Relaxed structures: P63/mmc Mg(10-11) on Pm-3m SrMg(110)

8 cells of Mg(10-11) on 6 of SrMg(110), with [10-1-2] along [1-10]; the film is strained by +0.1% and −0.2% in the plane and +0.1% along its normal. The learned potential PET-MAD placed the film on the substrate, for up to three pairs of terminations. DFT then relaxed up to 6 Å on each side of the interface, with the rest of the substrate held and the rest of the film rigid, and the same atoms of each slab alone.

The interface (Mg104Sr24), relaxed in r2SCAN+rVV10:
128
Lattice="0 11.8202 0 -12.5372 0 0 0 0 34.56" pbc="T T F"
Sr -8.358 2.946 6.506
Sr -4.179 2.946 6.506
Sr 0 2.946 6.506
Sr -8.358 8.857 6.506
Sr -4.179 8.857 6.506
Sr 0 8.857 6.506
Mg -10.448 5.902 6.712
Mg -6.269 5.902 6.712
Mg -2.09 5.902 6.712
Mg -10.448 11.812 6.712
Mg -6.269 11.812 6.712
Mg -2.09 11.812 6.712
Mg -10.445 2.956 9.405
Mg -6.266 2.956 9.405
Mg -2.087 2.956 9.405
Mg -10.445 8.866 9.405
Mg -6.266 8.866 9.405
Mg -2.087 8.866 9.405
Sr -8.358 -0.001 9.512
Sr -4.179 -0.001 9.512
Sr 0.001 -0.001 9.512
Sr -8.358 5.909 9.512
Sr -4.179 5.909 9.512
Sr 0.001 5.909 9.512
Sr -8.357 2.928 12.42
Mg -10.418 5.885 12.415
Mg -6.298 5.883 12.416
Sr -4.173 8.845 12.429
Sr -0.005 8.847 12.431
Mg -2.092 11.788 12.395
Sr -12.528 2.943 12.459
Sr -4.183 2.945 12.459
Mg -2.085 5.891 12.541
Sr -8.354 8.854 12.466
Mg -10.459 11.796 12.5
Mg -6.252 11.799 12.491
Sr -4.068 0.085 15.321
Sr -0.12 0.073 15.32
Sr -12.375 5.83 15.324
Sr -4.333 5.818 15.321
Sr -8.361 6.051 15.322
Mg -2.103 8.815 15.447
Sr -8.346 11.632 15.353
Mg -10.172 2.925 15.487
Mg -6.557 2.932 15.492
Mg -2.074 3.112 15.539
Mg -10.758 8.941 15.522
Mg -5.937 8.931 15.526
Mg -8.379 1.909 18.041
Mg -3.682 7.812 18.027
Mg -0.549 7.807 18.031
Mg -2.11 1.685 18.114
Mg -11.488 1.831 18.071
Mg -5.274 1.824 18.077
Mg -9.973 7.649 18.099
Mg -6.791 7.657 18.099
Mg -9.994 4.575 18.28
Mg -6.76 4.576 18.283
Mg -11.438 10.462 18.345
Mg -5.327 10.47 18.34
Mg -2.111 10.479 18.265
Mg -3.624 4.454 18.423
Mg -0.6 4.462 18.419
Mg -8.385 10.322 18.513
Mg -3.704 0.444 20.449
Mg -0.519 0.444 20.449
Mg -8.38 6.355 20.439
Mg -9.931 0.467 20.476
Mg -6.834 0.466 20.476
Mg -11.55 6.358 20.454
Mg -5.213 6.359 20.454
Mg -2.114 6.384 20.463
Mg -11.509 3.227 20.845
Mg -8.381 3.246 20.811
Mg -5.253 3.227 20.847
Mg -3.678 9.148 20.815
Mg -0.548 9.148 20.817
Mg -2.112 3.204 20.876
Mg -9.963 9.116 20.878
Mg -6.8 9.117 20.877
Mg -9.948 5.079 22.901
Mg -6.814 5.079 22.901
Mg -3.68 5.079 22.901
Mg -0.545 5.079 22.901
Mg -11.516 10.989 22.901
Mg -8.381 10.989 22.901
Mg -5.247 10.989 22.901
Mg -2.113 10.989 22.901
Mg -9.948 1.915 23.304
Mg -6.814 1.915 23.304
Mg -3.68 1.915 23.304
Mg -0.545 1.915 23.304
Mg -11.516 7.825 23.304
Mg -8.381 7.825 23.304
Mg -5.247 7.825 23.304
Mg -2.113 7.825 23.304
Mg -11.514 3.768 25.313
Mg -8.38 3.768 25.313
Mg -5.246 3.768 25.313
Mg -2.112 3.768 25.313
Mg -9.947 9.678 25.313
Mg -6.813 9.678 25.313
Mg -3.679 9.678 25.313
Mg -0.544 9.678 25.313
Mg -11.512 0.608 25.731
Mg -8.378 0.608 25.731
Mg -5.243 0.608 25.731
Mg -2.109 0.608 25.731
Mg -9.945 6.518 25.731
Mg -6.81 6.518 25.731
Mg -3.676 6.518 25.731
Mg -0.542 6.518 25.731
Mg -9.945 2.463 27.772
Mg -6.81 2.463 27.772
Mg -3.676 2.463 27.772
Mg -0.542 2.463 27.772
Mg -11.512 8.373 27.772
Mg -8.378 8.373 27.772
Mg -5.243 8.373 27.772
Mg -2.109 8.373 27.772
Mg -11.511 5.181 28.114
Mg -8.377 5.181 28.114
Mg -5.243 5.181 28.114
Mg -2.109 5.181 28.114
Mg -9.944 11.091 28.114
Mg -6.81 11.091 28.114
Mg -3.676 11.091 28.114
Mg -0.541 11.091 28.114

The strained slab of P63/mmc Mg(10-11) alone (Mg80), relaxed in r2SCAN+rVV10:
80
Lattice="0 11.8202 0 -12.5372 0 0 0 0 23.04" pbc="T T F"
Mg -11.515 1.789 6.431
Mg -8.381 1.789 6.431
Mg -5.247 1.789 6.431
Mg -2.112 1.789 6.431
Mg -9.948 7.699 6.431
Mg -6.814 7.699 6.431
Mg -3.679 7.699 6.431
Mg -0.545 7.699 6.431
Mg -9.949 4.497 6.783
Mg -6.815 4.497 6.783
Mg -3.681 4.497 6.783
Mg -0.546 4.497 6.783
Mg -11.517 10.407 6.783
Mg -8.382 10.407 6.783
Mg -5.248 10.407 6.783
Mg -2.114 10.407 6.783
Mg -9.949 0.447 8.862
Mg -6.815 0.447 8.862
Mg -3.681 0.447 8.862
Mg -0.546 0.447 8.862
Mg -11.516 6.357 8.862
Mg -8.382 6.357 8.862
Mg -5.248 6.357 8.862
Mg -2.113 6.357 8.862
Mg -11.518 3.201 9.273
Mg -8.383 3.201 9.273
Mg -5.249 3.201 9.273
Mg -2.115 3.201 9.273
Mg -9.95 9.112 9.273
Mg -6.816 9.112 9.273
Mg -3.682 9.112 9.273
Mg -0.547 9.112 9.273
Mg -9.951 5.056 11.318
Mg -6.817 5.056 11.318
Mg -3.682 5.056 11.318
Mg -0.548 5.056 11.318
Mg -11.518 10.966 11.318
Mg -8.384 10.966 11.318
Mg -5.249 10.966 11.318
Mg -2.115 10.966 11.318
Mg -9.951 1.891 11.72
Mg -6.817 1.891 11.72
Mg -3.682 1.891 11.72
Mg -0.548 1.891 11.72
Mg -11.518 7.801 11.72
Mg -8.384 7.801 11.72
Mg -5.249 7.801 11.72
Mg -2.115 7.801 11.72
Mg -11.517 3.745 13.729
Mg -8.383 3.745 13.729
Mg -5.248 3.745 13.729
Mg -2.114 3.745 13.729
Mg -9.95 9.655 13.729
Mg -6.815 9.655 13.729
Mg -3.681 9.655 13.729
Mg -0.547 9.655 13.729
Mg -11.514 0.585 14.148
Mg -8.38 0.585 14.148
Mg -5.246 0.585 14.148
Mg -2.111 0.585 14.148
Mg -9.947 6.495 14.148
Mg -6.813 6.495 14.148
Mg -3.679 6.495 14.148
Mg -0.544 6.495 14.148
Mg -9.947 2.44 16.188
Mg -6.813 2.44 16.188
Mg -3.679 2.44 16.188
Mg -0.544 2.44 16.188
Mg -11.514 8.35 16.188
Mg -8.38 8.35 16.188
Mg -5.246 8.35 16.188
Mg -2.111 8.35 16.188
Mg -11.514 5.158 16.531
Mg -8.38 5.158 16.531
Mg -5.245 5.158 16.531
Mg -2.111 5.158 16.531
Mg -9.947 11.068 16.531
Mg -6.813 11.068 16.531
Mg -3.678 11.068 16.531
Mg -0.544 11.068 16.531
